Relaxed point defects in Ta5C4N (P63/mmc)

Each is one defect in a periodic cell, named by the atoms that it adds and removes. Nearby atoms may have rearranged, and its site needn't be the most stable one. Unless it was free, the lattice is the bulk crystal's, which may come from another functional.

One interstitial H atom (C32HN8Ta40), relaxed in r2SCAN with the lattice free:
81
Lattice="3.1371 5.4337 0 3.1371 -5.4337 0 0 0 -26.1097" pbc="T T T"
Ta 1.575 -2.715 -26.094
Ta 4.701 -2.715 -26.094
Ta 3.138 -0.007 -26.094
C 3.138 -3.626 -24.801
C 1.567 -0.905 -24.801
C 4.709 -0.905 -24.801
C 3.138 1.81 -24.806
Ta 3.138 -1.812 -23.466
Ta 1.567 0.903 -23.477
Ta 4.709 0.903 -23.477
Ta 3.138 3.624 -23.477
C 0.001 -0.001 -22.211
C 3.138 0 -22.215
C 1.571 2.715 -22.215
C 4.705 2.715 -22.215
Ta 3.138 -3.622 -21.007
Ta 1.57 -0.907 -21.007
Ta 4.706 -0.907 -21.007
Ta 3.138 1.81 -21.008
N 3.138 -1.812 -19.586
N 1.569 0.905 -19.583
N 4.707 0.905 -19.583
N 3.138 3.621 -19.583
Ta 3.138 -3.624 -18.157
Ta 1.569 -0.906 -18.157
Ta 4.707 -0.906 -18.157
Ta 3.138 1.81 -18.161
C 1.57 -2.717 -16.948
C 0.001 -0.001 -16.945
C 3.138 -0.002 -16.948
C 1.569 2.716 -16.948
Ta 3.138 -1.812 -15.681
Ta 1.57 0.905 -15.685
Ta 4.706 0.905 -15.685
Ta 3.138 3.621 -15.685
C 3.138 -3.623 -14.363
C 1.57 -0.907 -14.363
C 4.706 -0.907 -14.363
C 3.138 1.81 -14.36
Ta 1.571 -2.717 -13.068
Ta 0.001 -0.001 -13.067
Ta 3.138 -0.002 -13.068
Ta 1.568 2.717 -13.068
C 3.138 -1.812 -11.776
C 1.567 0.903 -11.774
C 4.709 0.903 -11.774
C 3.138 3.624 -11.774
Ta 3.138 -3.621 -10.452
Ta 1.571 -0.908 -10.452
Ta 4.705 -0.908 -10.452
Ta 3.138 1.81 -10.473
C 0.001 -0.001 -9.166
C 3.138 0.007 -9.201
C 1.576 2.712 -9.201
C 4.7 2.712 -9.201
Ta 3.138 -1.812 -7.982
Ta 1.594 0.919 -7.959
Ta 4.682 0.919 -7.959
Ta 3.138 3.593 -7.959
N 3.138 -3.531 -6.613
N 1.65 -0.953 -6.613
N 4.626 -0.953 -6.613
N 3.138 1.81 -6.51
H 0.001 -0.001 -5.796
Ta 3.138 -1.812 -5.118
Ta 1.506 0.868 -5.094
Ta 4.77 0.868 -5.094
Ta 3.138 3.695 -5.094
C 3.138 0.011 -3.906
C 1.579 2.71 -3.906
C 4.696 2.71 -3.906
C 0.001 -0.001 -3.722
Ta 3.138 -3.609 -2.584
Ta 1.582 -0.914 -2.584
Ta 4.694 -0.914 -2.584
Ta 3.138 1.81 -2.589
C 3.138 -1.812 -1.273
C 1.575 0.908 -1.275
C 4.701 0.908 -1.275
C 3.138 3.615 -1.275
Ta 0.001 -0.001 -0.012
